Relaxed structures from a DFT study of these cases:
- the reaction C6H6N* + H2 → aniline + H* at a full inhibitor layer of aniline (bound by aniline + OH* → C6H6N* + H2O; 4.2 per nm²) on amorphous HfO2 with 6.7 OH per nm²
- H2 adsorbed on a full inhibitor layer of aniline (bound by aniline + OH* → C6H6N* + H2O; 4.2 per nm²) on amorphous HfO2 with 6.7 OH per nm²

They can include metastable forms and reference structures, such as a clean host or a free molecule. Learned potentials proposed many of the starting structures, and made any amorphous part.

A slab (C30H39Hf28N5O58), relaxed in r2SCAN+rVV10 with the first 49 atoms held:
160
Lattice="11.0452 0 0 -0.3012 10.8186 0 0 0 32.5" pbc="T T F"
H 3.936 6.808 6
O 4.147 7.473 6.655
H 0.503 1.544 7.021
H 2.618 3.776 7.005
O 1.034 0.885 7.479
O 1.971 3.436 7.627
H 6.892 8.544 7.691
O 1.544 9.102 7.869
O 9.528 8.735 8.066
Hf 3.057 7.979 8.209
H 4.377 10.627 8.22
O 2.018 6.307 8.3
O 4.565 9.685 8.312
O 6.901 8.257 8.61
Hf -0.088 9.996 8.559
O 10.165 4.413 8.75
Hf 2.333 1.742 8.914
O 4.261 1.958 8.916
Hf 1.026 4.792 8.981
H 6.879 6.044 8.958
O 9.872 0.572 9.287
O 6.962 5.309 9.578
O 7.571 2.533 9.751
Hf 8.725 8.243 9.782
O 1.72 0.124 9.932
Hf 5.617 9.168 10.042
O 1.548 3.061 10.13
Hf 8.717 4.309 10.109
O 3.958 7.954 10.117
Hf 5.618 2.347 10.356
O 9.403 6.454 10.389
O 10.53 9.066 10.431
O 5.564 0.263 10.567
Hf 8.797 1.012 10.78
O 7.66 9.826 10.836
O 0.983 5.385 10.872
O 5.046 4.194 10.951
O 6.887 7.56 10.973
O 9.74 2.813 11.216
Hf 6.206 5.764 11.69
O 1.466 8.172 11.661
Hf 0.733 10.249 11.7
Hf -0.152 6.857 11.828
Hf 0.517 3.438 11.92
O 7.726 4.499 11.956
O 4.279 2.079 12.061
O 6.846 1.814 12.203
Hf 3.387 7.977 12.179
O 5.192 9.052 12.168
O 9.963 0.187 12.263
O 1.003 1.493 12.35
O 4.178 6.127 12.35
Hf 5.151 0.293 12.647
O 10.276 5.036 12.581
O 2.791 10.183 12.555
Hf 4.046 3.955 12.815
O 9.398 8.109 12.789
Hf 7.377 8.698 12.755
O 2.074 4.037 13.155
O 6.746 6.892 13.474
O 6.696 10.462 13.511
Hf 7.475 3.154 13.569
O 5.805 4.34 13.612
O 0.435 9.918 13.724
O 0.368 6.871 13.909
Hf 10.775 1.071 13.986
O -0.054 3.153 14.188
O 8.849 1.754 14.299
O 2.996 8.1 14.266
O 4.451 0.032 14.566
Hf 10.228 5.146 14.561
Hf 10.142 8.615 14.747
O 3.871 2.827 14.813
O 8.283 4.699 14.824
Hf 2.221 10.072 14.78
O 6.49 1.906 14.949
O 7.935 8.755 14.869
H 5.688 4.971 15.001
O 1.577 1.234 15.082
Hf 1.872 3.345 15.099
Hf 7.9 0.155 15.173
O 3.224 5.256 15.212
Hf 7.471 6.664 15.371
Hf 1.883 6.803 15.379
O 9.617 10.542 15.379
O 9.481 6.825 15.598
O 0.752 5.018 15.784
O 0.942 8.636 15.843
Hf 4.852 1.488 15.913
O 5.808 5.396 15.923
H 7.528 3.435 16.642
O 6.522 0.154 16.717
N 3.103 10.682 16.866
Hf 4.154 4.846 17.011
H 3.865 10.041 17.1
H 0.829 0.52 17.226
O 2.541 3.457 17.151
N 6.867 7.481 17.218
N 2.736 6.671 17.435
H 5.917 7.242 17.482
H 3.486 7.361 17.526
H 9.42 8.215 17.522
H 6.298 10.421 17.516
N 5.125 2.863 17.694
C 7.549 3.268 17.709
H 2.212 2.855 17.834
H 9.648 3.666 17.858
H 0.459 5.393 18.003
C 2.795 0.293 18.064
C 1.448 0.675 18.099
C 7.358 8.398 18.118
C 8.718 8.75 18.152
H 4.436 2.566 18.39
C 6.368 2.957 18.386
C 8.743 3.409 18.404
C 1.873 6.916 18.539
N 5.085 5.626 18.733
H 6.085 5.797 18.674
C 0.705 6.168 18.717
H 5.467 8.7 19.112
C 6.508 9.015 19.065
C 9.193 9.683 19.058
H 10.254 9.893 19.072
H 4.595 0.141 19.24
C 3.55 0.441 19.242
C 0.903 1.244 19.248
H 10.903 1.533 19.242
H 3.083 8.502 19.335
C 2.176 7.919 19.461
H 2.816 4.534 19.613
C 6.419 2.779 19.772
C 8.787 3.243 19.785
C -0.127 6.425 19.8
H 10.006 5.849 19.912
C 6.996 9.953 19.968
C 8.34 10.309 19.962
C 4.69 5.524 20.054
H 5.503 2.576 20.317
H 9.716 3.372 20.327
C 2.993 0.988 20.39
C 1.668 1.413 20.397
C 3.472 4.911 20.395
C 7.615 2.925 20.461
C 1.346 8.164 20.544
H 9.019 0.226 20.661
C 0.187 7.416 20.722
H 6.318 10.407 20.684
H 6.449 6.459 20.864
C 5.498 5.993 21.105
H 1.607 8.947 21.246
H 3.602 1.098 21.28
H 1.237 1.854 21.287
H 7.622 2.806 21.538
H 10.573 7.616 21.557
C 3.066 4.804 21.715
H 2.109 4.347 21.938
C 5.094 5.866 22.424
C 3.873 5.279 22.744
H 5.74 6.236 23.213
H 3.557 5.192 23.776

A slab (C30H41Hf28N5O58), relaxed in r2SCAN+rVV10 with the first 49 atoms held:
162
Lattice="11.0452 0 0 -0.3012 10.8186 0 0 0 32.5" pbc="T T F"
H 3.936 6.808 6
O 4.147 7.473 6.655
H 0.503 1.544 7.021
H 2.618 3.776 7.005
O 1.034 0.885 7.479
O 1.971 3.436 7.627
H 6.892 8.544 7.691
O 1.544 9.102 7.869
O 9.528 8.735 8.066
Hf 3.057 7.979 8.209
H 4.377 10.627 8.22
O 2.018 6.307 8.3
O 4.565 9.685 8.312
O 6.901 8.257 8.61
Hf -0.088 9.996 8.559
O 10.165 4.413 8.75
Hf 2.333 1.742 8.914
O 4.261 1.958 8.916
Hf 1.026 4.792 8.981
H 6.879 6.044 8.958
O 9.872 0.572 9.287
O 6.962 5.309 9.578
O 7.571 2.533 9.751
Hf 8.725 8.243 9.782
O 1.72 0.124 9.932
Hf 5.617 9.168 10.042
O 1.548 3.061 10.13
Hf 8.717 4.309 10.109
O 3.958 7.954 10.117
Hf 5.618 2.347 10.356
O 9.403 6.454 10.389
O 10.53 9.066 10.431
O 5.564 0.263 10.567
Hf 8.797 1.012 10.78
O 7.66 9.826 10.836
O 0.983 5.385 10.872
O 5.046 4.194 10.951
O 6.887 7.56 10.973
O 9.74 2.813 11.216
Hf 6.206 5.764 11.69
O 1.466 8.172 11.661
Hf 0.733 10.249 11.7
Hf -0.152 6.857 11.828
Hf 0.517 3.438 11.92
O 7.726 4.499 11.956
O 4.279 2.079 12.061
O 6.846 1.814 12.203
Hf 3.387 7.977 12.179
O 5.192 9.052 12.168
O 9.967 0.185 12.256
O 1.004 1.494 12.349
O 4.177 6.126 12.351
O 2.793 10.18 12.549
Hf 5.15 0.292 12.645
O 10.275 5.035 12.58
Hf 4.043 3.955 12.814
O 9.397 8.108 12.785
Hf 7.375 8.705 12.757
O 2.071 4.038 13.157
O 6.746 6.896 13.472
O 6.691 10.467 13.527
Hf 7.47 3.153 13.576
O 5.802 4.341 13.613
O 0.439 9.916 13.72
O 0.369 6.867 13.907
Hf 10.774 1.07 13.979
O -0.057 3.153 14.188
O 8.847 1.749 14.294
O 2.997 8.101 14.267
O 4.442 0.05 14.559
Hf 10.226 5.142 14.56
Hf 10.145 8.609 14.74
O 3.868 2.826 14.812
O 8.278 4.705 14.825
Hf 2.22 10.072 14.776
O 7.936 8.754 14.867
O 6.506 1.92 14.994
H 5.659 5.018 14.99
O 1.571 1.235 15.079
Hf 1.869 3.344 15.102
Hf 7.899 0.161 15.193
O 3.218 5.252 15.214
Hf 7.473 6.676 15.368
Hf 1.88 6.801 15.377
O 9.622 10.527 15.354
O 9.483 6.823 15.597
O 0.745 5.02 15.791
O 0.938 8.632 15.84
Hf 4.843 1.489 15.918
O 5.783 5.444 15.909
O 6.449 0.079 16.689
H 7.443 3.735 16.709
N 3.082 10.679 16.857
Hf 4.15 4.854 17.018
H 3.852 10.048 17.092
H 0.794 0.481 17.197
O 2.537 3.459 17.154
N 6.903 7.506 17.227
H 9.171 0.622 17.404
N 2.742 6.683 17.426
H 5.915 7.389 17.425
H 8.7 1.196 17.526
H 3.489 7.378 17.492
H 6.275 10.401 17.515
H 9.505 7.993 17.62
N 5.111 2.868 17.706
H 2.204 2.866 17.841
C 7.494 3.456 17.751
H 9.551 4.018 17.934
H 0.479 5.42 18.038
C 2.753 0.264 18.055
C 1.4 0.627 18.082
C 7.449 8.35 18.166
C 8.838 8.555 18.263
H 4.427 2.547 18.396
C 6.356 2.961 18.393
C 8.683 3.616 18.45
H 6.075 5.936 18.613
C 1.954 6.874 18.592
N 5.106 5.648 18.716
C 0.788 6.131 18.795
H 5.561 8.812 19.1
C 6.63 9.018 19.104
H 4.542 0.111 19.247
C 3.493 0.399 19.243
C 0.833 1.161 19.236
H 10.828 1.433 19.227
C 9.37 9.379 19.242
H 10.447 9.484 19.302
H 3.244 8.381 19.414
H 2.906 4.449 19.644
C 2.339 7.801 19.563
C 6.452 2.601 19.74
C 8.773 3.26 19.792
C 4.804 5.414 20.042
C 0.044 6.307 19.954
H 10.174 5.741 20.087
C 7.176 9.851 20.075
C 8.55 10.047 20.147
H 5.568 2.25 20.262
H 9.702 3.389 20.336
C 2.916 0.917 20.395
C 1.584 1.318 20.396
C 7.65 2.745 20.427
C 3.623 4.744 20.407
C 1.597 7.964 20.722
H 6.594 6.322 20.815
H 6.518 10.341 20.785
C 0.446 7.213 20.929
H 8.976 10.695 20.903
C 5.674 5.807 21.076
H 3.515 1.022 21.293
H 1.135 1.733 21.29
H 7.693 2.474 21.476
H 1.923 8.684 21.465
C 3.324 4.488 21.736
H -0.143 7.347 21.828
H 2.395 3.986 21.981
C 5.373 5.538 22.4
C 4.197 4.877 22.747
H 6.066 5.85 23.174
H 3.961 4.679 23.785

A slab (C30H41Hf28N5O58), relaxed in r2SCAN+rVV10 with the first 49 atoms held:
162
Lattice="11.0452 0 0 -0.3012 10.8186 0 0 0 32.5" pbc="T T F"
H 3.936 6.808 6
O 4.147 7.473 6.655
H 0.503 1.544 7.021
H 2.618 3.776 7.005
O 1.034 0.885 7.479
O 1.971 3.436 7.627
H 6.892 8.544 7.691
O 1.544 9.102 7.869
O 9.528 8.735 8.066
Hf 3.057 7.979 8.209
H 4.377 10.627 8.22
O 2.018 6.307 8.3
O 4.565 9.685 8.312
O 6.901 8.257 8.61
Hf -0.088 9.996 8.559
O 10.165 4.413 8.75
Hf 2.333 1.742 8.914
O 4.261 1.958 8.916
Hf 1.026 4.792 8.981
H 6.879 6.044 8.958
O 9.872 0.572 9.287
O 6.962 5.309 9.578
O 7.571 2.533 9.751
Hf 8.725 8.243 9.782
O 1.72 0.124 9.932
Hf 5.617 9.168 10.042
O 1.548 3.061 10.13
Hf 8.717 4.309 10.109
O 3.958 7.954 10.117
Hf 5.618 2.347 10.356
O 9.403 6.454 10.389
O 10.53 9.066 10.431
O 5.564 0.263 10.567
Hf 8.797 1.012 10.78
O 7.66 9.826 10.836
O 0.983 5.385 10.872
O 5.046 4.194 10.951
O 6.887 7.56 10.973
O 9.74 2.813 11.216
Hf 6.206 5.764 11.69
O 1.466 8.172 11.661
Hf 0.733 10.249 11.7
Hf -0.152 6.857 11.828
Hf 0.517 3.438 11.92
O 7.726 4.499 11.956
O 4.279 2.079 12.061
O 6.846 1.814 12.203
Hf 3.387 7.977 12.179
O 5.192 9.052 12.168
O 9.963 0.187 12.262
O 1.002 1.493 12.349
O 4.178 6.126 12.35
Hf 5.151 0.293 12.647
O 10.276 5.035 12.581
O 2.791 10.183 12.554
Hf 4.045 3.956 12.815
O 9.399 8.109 12.789
Hf 7.378 8.697 12.755
O 2.074 4.034 13.155
O 6.747 6.892 13.474
O 6.697 10.461 13.509
Hf 7.475 3.154 13.568
O 5.806 4.34 13.611
O 0.435 9.919 13.724
O 0.368 6.87 13.907
Hf 10.776 1.071 13.985
O -0.053 3.152 14.19
O 8.85 1.755 14.298
O 2.997 8.1 14.263
O 4.453 0.03 14.566
Hf 10.23 5.145 14.562
Hf 10.144 8.616 14.749
O 3.872 2.824 14.814
O 8.283 4.701 14.823
Hf 2.222 10.072 14.78
O 6.491 1.905 14.949
O 7.934 8.755 14.87
H 5.689 4.977 14.996
O 1.577 1.233 15.081
Hf 1.873 3.344 15.101
Hf 7.9 0.156 15.171
O 3.223 5.253 15.206
Hf 7.474 6.664 15.372
Hf 1.886 6.801 15.375
O 9.618 10.542 15.379
O 9.484 6.826 15.598
O 0.752 5.019 15.788
O 0.942 8.635 15.84
Hf 4.853 1.486 15.913
O 5.808 5.401 15.919
H 7.53 3.445 16.632
O 6.526 0.15 16.717
N 3.102 10.681 16.865
Hf 4.158 4.846 17.008
H 3.863 10.041 17.102
H 0.822 0.5 17.222
O 2.546 3.458 17.152
N 6.88 7.474 17.23
N 2.754 6.685 17.418
H 5.924 7.251 17.486
H 3.513 7.368 17.483
H 6.309 10.425 17.521
H 9.444 8.162 17.557
N 5.134 2.862 17.692
C 7.556 3.279 17.699
H 2.213 2.864 17.84
H 9.652 3.697 17.842
H 0.452 5.473 18.022
C 2.791 0.295 18.061
C 1.441 0.666 18.094
C 7.379 8.386 18.131
C 8.746 8.711 18.178
H 4.447 2.568 18.39
C 6.379 2.96 18.38
C 8.751 3.432 18.39
C 1.927 6.942 18.545
N 5.079 5.618 18.735
H 6.077 5.799 18.68
C 0.743 6.226 18.744
H 5.485 8.727 19.105
C 6.531 9.024 19.066
C 9.227 9.642 19.083
H 10.293 9.833 19.109
H 4.592 0.162 19.238
C 3.544 0.456 19.238
C 0.891 1.238 19.239
H 10.888 1.518 19.232
H 3.206 8.479 19.327
C 2.286 7.92 19.473
H 2.819 4.498 19.618
C 6.436 2.782 19.765
C 8.8 3.267 19.771
C -0.045 6.483 19.859
H 10.074 5.933 19.99
C 7.025 9.962 19.965
C 8.375 10.294 19.971
C 4.681 5.512 20.056
H 5.523 2.571 20.313
H 9.73 3.406 20.31
C 2.984 1.007 20.382
C 1.655 1.42 20.386
C 3.471 4.886 20.398
C 7.633 2.938 20.45
C 1.501 8.166 20.588
H 9.06 0.211 20.667
H 6.348 10.432 20.671
C 0.33 7.444 20.79
H 6.426 6.474 20.86
C 5.482 5.997 21.103
H 3.592 1.128 21.272
H 1.221 1.863 21.274
H 1.808 8.925 21.298
H 7.645 2.819 21.528
C 3.066 4.781 21.72
H 10.755 7.64 21.655
H 2.114 4.314 21.946
H 8.209 7.988 21.855
H 8.227 7.425 22.342
C 5.079 5.875 22.423
C 3.866 5.272 22.747
H 5.719 6.26 23.21
H 3.55 5.188 23.779

A slab (C30H39Hf28N5O58), relaxed in r2SCAN+rVV10 with the first 49 atoms held:
160
Lattice="11.0452 0 0 -0.3012 10.8186 0 0 0 32.5" pbc="T T F"
H 3.936 6.808 6
O 4.147 7.473 6.655
H 0.503 1.544 7.021
H 2.618 3.776 7.005
O 1.034 0.885 7.479
O 1.971 3.436 7.627
H 6.892 8.544 7.691
O 1.544 9.102 7.869
O 9.528 8.735 8.066
Hf 3.057 7.979 8.209
H 4.377 10.627 8.22
O 2.018 6.307 8.3
O 4.565 9.685 8.312
O 6.901 8.257 8.61
Hf -0.088 9.996 8.559
O 10.165 4.413 8.75
Hf 2.333 1.742 8.914
O 4.261 1.958 8.916
Hf 1.026 4.792 8.981
H 6.879 6.044 8.958
O 9.872 0.572 9.287
O 6.962 5.309 9.578
O 7.571 2.533 9.751
Hf 8.725 8.243 9.782
O 1.72 0.124 9.932
Hf 5.617 9.168 10.042
O 1.548 3.061 10.13
Hf 8.717 4.309 10.109
O 3.958 7.954 10.117
Hf 5.618 2.347 10.356
O 9.403 6.454 10.389
O 10.53 9.066 10.431
O 5.564 0.263 10.567
Hf 8.797 1.012 10.78
O 7.66 9.826 10.836
O 0.983 5.385 10.872
O 5.046 4.194 10.951
O 6.887 7.56 10.973
O 9.74 2.813 11.216
Hf 6.206 5.764 11.69
O 1.466 8.172 11.661
Hf 0.733 10.249 11.7
Hf -0.152 6.857 11.828
Hf 0.517 3.438 11.92
O 7.726 4.499 11.956
O 4.279 2.079 12.061
O 6.846 1.814 12.203
Hf 3.387 7.977 12.179
O 5.192 9.052 12.168
O 9.962 0.187 12.262
O 1.002 1.493 12.349
O 4.178 6.126 12.35
Hf 5.151 0.293 12.648
O 10.276 5.036 12.58
O 2.791 10.183 12.552
Hf 4.046 3.956 12.814
O 9.397 8.109 12.789
Hf 7.376 8.696 12.756
O 2.074 4.036 13.155
O 6.746 6.891 13.474
O 6.695 10.461 13.511
Hf 7.476 3.153 13.568
O 5.806 4.339 13.612
O 0.434 9.919 13.723
O 0.368 6.872 13.908
Hf 10.773 1.071 13.984
O -0.055 3.152 14.186
O 8.848 1.754 14.302
O 2.994 8.101 14.264
O 4.449 0.032 14.566
Hf 10.229 5.146 14.56
Hf 10.142 8.615 14.747
O 3.87 2.83 14.814
O 8.284 4.699 14.823
Hf 2.219 10.074 14.781
O 6.489 1.906 14.947
O 7.931 8.753 14.872
H 5.697 4.961 15.004
O 1.574 1.234 15.082
Hf 1.871 3.344 15.099
Hf 7.899 0.153 15.175
O 3.223 5.261 15.21
Hf 7.471 6.662 15.374
Hf 1.884 6.805 15.379
O 9.617 10.541 15.375
O 9.482 6.825 15.597
O 0.753 5.017 15.783
O 0.941 8.639 15.841
Hf 4.852 1.488 15.912
O 5.815 5.387 15.926
H 7.546 3.395 16.628
O 6.517 0.155 16.715
N 3.099 10.686 16.868
Hf 4.154 4.847 17.007
H 3.859 10.043 17.104
H 0.834 0.558 17.24
O 2.546 3.459 17.151
N 6.87 7.466 17.229
N 2.742 6.68 17.433
H 5.941 7.184 17.523
H 3.498 7.363 17.523
H 9.401 8.289 17.486
H 6.288 10.421 17.513
N 5.137 2.863 17.687
C 7.562 3.264 17.7
H 2.208 2.868 17.839
H 9.658 3.678 17.848
H 0.439 5.438 17.984
C 2.802 0.31 18.068
C 1.46 0.71 18.11
C 7.343 8.411 18.108
C 8.689 8.814 18.113
H 4.449 2.574 18.386
C 6.377 2.973 18.381
C 8.751 3.435 18.398
C 1.863 6.954 18.518
N 5.063 5.609 18.749
H 6.073 5.72 18.719
C 0.681 6.226 18.687
C 9.144 9.782 18.993
H 10.196 10.031 18.984
H 5.458 8.664 19.128
C 6.487 9.013 19.06
H 4.606 0.139 19.234
C 3.565 0.454 19.24
C 0.93 1.295 19.258
H 10.935 1.601 19.256
H 3.081 8.534 19.31
C 2.161 7.97 19.427
H 2.792 4.538 19.633
C -0.171 6.518 19.745
C 6.421 2.843 19.772
C 8.787 3.318 19.783
H 9.951 5.958 19.848
C 6.955 9.984 19.94
C 8.284 10.392 19.902
C 4.622 5.605 20.063
H 5.502 2.656 20.318
H 9.712 3.473 20.326
C 3.024 1.018 20.388
C 1.705 1.463 20.4
C 3.399 5.005 20.405
C 7.611 3.019 20.463
C 1.311 8.25 20.485
H 8.946 0.337 20.579
C 0.137 7.524 20.652
H 6.275 10.42 20.663
H 6.339 6.625 20.861
C 5.381 6.172 21.1
H 1.571 9.043 21.178
H 3.64 1.123 21.274
H 1.288 1.92 21.289
H 7.612 2.938 21.544
H 10.508 7.752 21.468
C 2.931 5.021 21.709
H 1.968 4.574 21.932
C 4.916 6.168 22.406
C 3.683 5.604 22.723
H 5.521 6.617 23.185
H 3.318 5.615 23.742

A slab (C24H34Hf28N4O58), relaxed in r2SCAN+rVV10 with the first 49 atoms held:
148
Lattice="11.0452 0 0 -0.3012 10.8186 0 0 0 32.5" pbc="T T F"
H 3.936 6.808 6
O 4.147 7.473 6.655
H 0.503 1.544 7.021
H 2.618 3.776 7.005
O 1.034 0.885 7.479
O 1.971 3.436 7.627
H 6.892 8.544 7.691
O 1.544 9.102 7.869
O 9.528 8.735 8.066
Hf 3.057 7.979 8.209
H 4.377 10.627 8.22
O 2.018 6.307 8.3
O 4.565 9.685 8.312
O 6.901 8.257 8.61
Hf -0.088 9.996 8.559
O 10.165 4.413 8.75
Hf 2.333 1.742 8.914
O 4.261 1.958 8.916
Hf 1.026 4.792 8.981
H 6.879 6.044 8.958
O 9.872 0.572 9.287
O 6.962 5.309 9.578
O 7.571 2.533 9.751
Hf 8.725 8.243 9.782
O 1.72 0.124 9.932
Hf 5.617 9.168 10.042
O 1.548 3.061 10.13
Hf 8.717 4.309 10.109
O 3.958 7.954 10.117
Hf 5.618 2.347 10.356
O 9.403 6.454 10.389
O 10.53 9.066 10.431
O 5.564 0.263 10.567
Hf 8.797 1.012 10.78
O 7.66 9.826 10.836
O 0.983 5.385 10.872
O 5.046 4.194 10.951
O 6.887 7.56 10.973
O 9.74 2.813 11.216
Hf 6.206 5.764 11.69
O 1.466 8.172 11.661
Hf 0.733 10.249 11.7
Hf -0.152 6.857 11.828
Hf 0.517 3.438 11.92
O 7.726 4.499 11.956
O 4.279 2.079 12.061
O 6.846 1.814 12.203
Hf 3.387 7.977 12.179
O 5.192 9.052 12.168
O 9.968 0.185 12.261
O 4.18 6.127 12.349
O 1.004 1.495 12.352
O 2.793 10.183 12.549
Hf 5.142 0.291 12.641
O 10.281 5.037 12.588
Hf 7.382 8.707 12.746
Hf 4.044 3.955 12.815
O 9.399 8.107 12.793
O 2.073 4.038 13.161
O 6.744 6.899 13.469
O 6.697 10.471 13.492
Hf 7.479 3.156 13.573
O 5.807 4.332 13.605
O 0.436 9.921 13.725
O 0.368 6.874 13.914
Hf 10.784 1.072 13.991
O -0.047 3.154 14.203
O 8.857 1.754 14.275
O 3.007 8.102 14.26
O 4.461 0.045 14.56
Hf 10.234 5.152 14.57
O 3.879 2.807 14.798
O 8.287 4.704 14.812
Hf 10.152 8.608 14.757
Hf 2.229 10.072 14.773
O 7.921 8.762 14.864
O 6.524 1.909 15.017
H 5.71 4.984 14.975
Hf 7.899 0.163 15.149
O 1.581 1.234 15.085
Hf 1.885 3.343 15.111
O 3.258 5.253 15.21
Hf 7.46 6.686 15.345
Hf 1.903 6.797 15.378
O 9.614 10.536 15.392
O 9.473 6.835 15.616
O 0.769 5.023 15.787
O 0.953 8.633 15.832
Hf 4.844 1.493 15.923
O 5.837 5.421 15.889
O 6.521 0.039 16.701
H 7.522 3.597 16.668
N 3.098 10.68 16.841
H 6.834 7.543 16.929
Hf 4.2 4.894 17.018
O 2.587 3.454 17.148
H 3.842 10.02 17.078
H 0.76 0.237 17.19
H 6.172 10.025 17.188
N 2.75 6.684 17.419
H 3.502 7.372 17.511
N 5.148 2.898 17.701
C 7.572 3.304 17.706
H 9.678 3.67 17.846
H 2.229 2.925 17.871
C 2.736 0.232 18.038
H 0.523 5.344 18.023
C 1.355 0.451 18.067
H 4.461 2.592 18.393
C 6.408 2.915 18.372
C 8.785 3.35 18.379
H 6.034 6.415 18.388
N 5.227 5.828 18.579
C 1.935 6.865 18.57
C 0.789 6.088 18.763
H 4.54 0.264 19.215
C 3.469 0.455 19.214
C 0.742 0.919 19.224
H 10.714 1.071 19.224
H 3.166 8.421 19.391
C 2.268 7.825 19.526
H 3.117 4.598 19.621
C 6.496 2.56 19.721
C 8.866 3.01 19.727
C 5.072 5.498 19.903
C -0.005 6.285 19.887
H 10.148 5.682 20.014
H 5.595 2.293 20.264
H 9.811 3.07 20.253
C 3.931 4.785 20.322
C 2.85 0.922 20.367
C 1.482 1.173 20.374
C 7.712 2.609 20.388
H 6.924 6.358 20.58
C 1.473 8.016 20.645
C 0.329 7.247 20.832
C 6.036 5.81 20.88
H 3.442 1.095 21.259
H 0.996 1.54 21.27
H 7.748 2.354 21.441
H 1.75 8.771 21.37
C 3.781 4.374 21.638
H 10.75 7.398 21.704
H 2.883 3.839 21.925
C 5.875 5.402 22.192
C 4.755 4.671 22.586
H 6.637 5.652 22.921
H 4.632 4.363 23.616
